Relaxed point defects in Co3Ga (P63/mmc)

Each is one defect in a periodic cell, named by the atoms that it adds and removes. Nearby atoms may have rearranged, and its site needn't be the most stable one. Unless it was free, the lattice is the bulk crystal's, which may come from another functional.

One interstitial H atom (Co36Ga12H, net moment 57.1 μB), relaxed in r2SCAN with the lattice free:
49
Lattice="0 0 -8.3283 0 -8.7438 0 -7.5724 4.3719 0" pbc="T T T"
Co -1.264 -8.01 -7.301
Ga -5.063 -5.815 -7.297
Co -2.538 -5.803 -7.301
Ga -0.016 -5.818 -7.297
Co -6.337 -3.638 -7.301
Co -3.789 -3.638 -7.301
Co -1.289 -3.638 -7.301
Co -5.063 -1.44 -7.295
Ga -2.537 -1.446 -7.297
Co -0.015 -1.431 -7.301
Co -6.32 0.738 -7.295
Co -3.805 0.738 -7.295
Ga -2.537 -7.274 -5.197
Co -0.015 -7.288 -5.193
Co -6.337 -5.081 -5.193
Co -3.789 -5.081 -5.193
Co -1.289 -5.082 -5.193
Ga -5.063 -2.905 -5.197
Co -2.538 -2.917 -5.193
Ga -0.016 -2.902 -5.197
Co -6.32 -0.714 -5.2
Co -3.805 -0.714 -5.2
Co -1.264 -0.71 -5.193
Co -5.063 1.464 -5.199
Co -1.26 -8.011 -3.108
Co -2.537 -5.799 -3.108
Ga -0.011 -5.815 -3.103
Co -6.34 -3.642 -3.108
Co -3.786 -3.642 -3.108
Co -1.293 -3.639 -3.108
Co -5.063 -1.469 -3.137
Ga -2.542 -1.444 -3.103
Co -0.016 -1.427 -3.108
Co -6.345 0.752 -3.137
Co -3.78 0.752 -3.137
Ga -5.063 2.923 -3.103
H -5.063 0.012 -2.083
Co -0.016 -7.293 -1.058
Co -6.34 -5.078 -1.058
Co -3.786 -5.078 -1.058
Co -1.293 -5.081 -1.058
Ga -5.063 -2.899 -1.063
Co -2.537 -2.921 -1.058
Ga -0.011 -2.904 -1.063
Co -1.26 -0.709 -1.058
Ga -2.542 1.467 -1.063
Co -6.345 -0.728 -1.029
Co -3.78 -0.728 -1.029
Co -5.063 1.493 -1.029

One Co vacancy (Co47Ga16, net moment 77.1 μB), relaxed in r2SCAN:
63
Lattice="-2.5177 4.3608 8.2947 2.5177 -4.3608 8.2947 10.0708 0 0" pbc="T T T"
Ga 2.518 1.524 3.012
Co 1.27 -0.698 3.107
Co 3.767 -0.679 3.11
Co 6.264 -0.71 3.098
Co 8.838 -0.722 3.087
Ga 7.559 1.434 3.105
Co 0.049 1.459 3.099
Co 4.994 1.469 3.114
Ga 2.532 -1.448 5.185
Co 5.028 -1.43 5.203
Ga 7.539 -1.443 5.169
Co 10.077 -1.436 5.194
Co 1.258 0.722 5.173
Co 3.771 0.728 5.167
Co 6.295 0.74 5.176
Co 8.834 0.72 5.181
Co 2.566 -2.902 7.27
Co 7.512 -2.892 7.254
Ga 10.077 -2.927 7.263
Co 1.254 -0.739 7.273
Co 3.81 -0.665 7.268
Co 6.257 -0.674 7.253
Co 8.816 -0.749 7.266
Co 0 1.423 7.259
Ga 2.481 1.477 7.252
Co 5.029 1.462 7.272
Ga 7.582 1.456 7.258
Co 6.32 3.638 7.281
Co -1.248 3.663 7.261
Co 1.25 3.682 7.258
Co 3.746 3.651 7.27
Ga 5.035 -2.837 7.356
Co 3.764 -3.74 9.332
Co 6.312 -3.732 9.332
Co 8.777 -3.604 9.332
Co 11.368 -3.611 9.332
Ga 2.63 -1.488 9.332
Ga 7.434 -1.486 9.332
Co 10.064 -1.463 9.332
Co 1.265 0.646 9.332
Co 8.803 0.638 9.332
Co 3.822 0.709 9.332
Co 6.231 0.694 9.332
Ga 0.006 2.817 9.332
Co 2.511 2.881 9.332
Co 7.56 2.869 9.332
Ga 5.031 2.98 9.332
Co 1.254 -0.739 11.39
Co 3.81 -0.665 11.395
Co 6.257 -0.674 11.41
Co 8.816 -0.749 11.397
Co 0 1.423 11.404
Ga 2.481 1.477 11.411
Co 5.029 1.462 11.391
Ga 7.582 1.456 11.405
Ga 2.532 -1.448 13.478
Co 5.028 -1.43 13.46
Ga 7.539 -1.443 13.494
Co 10.077 -1.436 13.469
Co 1.258 0.722 13.49
Co 3.771 0.728 13.496
Co 6.295 0.74 13.487
Co 8.834 0.72 13.483

One Ga vacancy (Co48Ga15, net moment 80.2 μB), relaxed in r2SCAN:
63
Lattice="-2.5177 4.3608 8.2947 2.5177 -4.3608 8.2947 10.0708 0 0" pbc="T T T"
Co 1.255 -0.699 3.082
Co 3.793 -0.718 3.091
Co 6.271 -0.715 3.11
Co 8.813 -0.705 3.101
Co 5.034 1.428 3.11
Co 0.006 1.486 3.05
Ga 2.509 1.459 3.118
Ga 7.566 1.461 3.109
Ga 7.531 -1.467 5.184
Ga 2.534 -1.444 5.177
Co 5.025 -1.436 5.196
Co 10.077 -1.434 5.177
Co 1.229 0.71 5.184
Co 3.787 0.709 5.196
Co 6.305 0.733 5.204
Co 8.832 0.723 5.191
Co 2.523 -2.875 7.318
Ga 5.026 -2.902 7.251
Co 7.551 -2.933 7.258
Ga 10.084 -2.9 7.259
Co 1.29 -0.738 7.318
Co 3.768 -0.731 7.301
Co 6.281 -0.734 7.261
Co 8.831 -0.737 7.267
Co 0.022 1.436 7.286
Ga 2.518 1.443 7.251
Co 5.022 1.446 7.261
Ga 7.561 1.458 7.265
Co 1.275 3.643 7.278
Co 3.753 3.645 7.258
Co -1.263 3.662 7.286
Co 6.295 3.655 7.267
Co 3.7 -3.564 9.332
Co 6.272 -3.644 9.332
Co 8.792 -3.646 9.332
Co 11.406 -3.554 9.332
Ga 7.581 -1.472 9.332
Co 4.967 -1.434 9.332
Co 10.178 -1.428 9.332
Co 1.281 0.625 9.332
Co 3.759 0.658 9.332
Co 6.269 0.713 9.332
Co 8.799 0.708 9.332
Ga -0.03 2.89 9.332
Co 2.498 2.893 9.332
Ga 5.034 2.94 9.332
Co 7.531 2.905 9.332
Co 1.29 -0.738 11.345
Co 3.768 -0.731 11.362
Co 6.281 -0.734 11.402
Co 8.831 -0.737 11.396
Co 0.022 1.436 11.377
Ga 2.518 1.443 11.412
Co 5.022 1.446 11.402
Ga 7.561 1.458 11.398
Ga 7.531 -1.467 13.479
Ga 2.534 -1.444 13.486
Co 5.025 -1.436 13.467
Co 10.077 -1.434 13.486
Co 1.229 0.71 13.479
Co 3.787 0.709 13.467
Co 6.305 0.733 13.459
Co 8.832 0.723 13.472
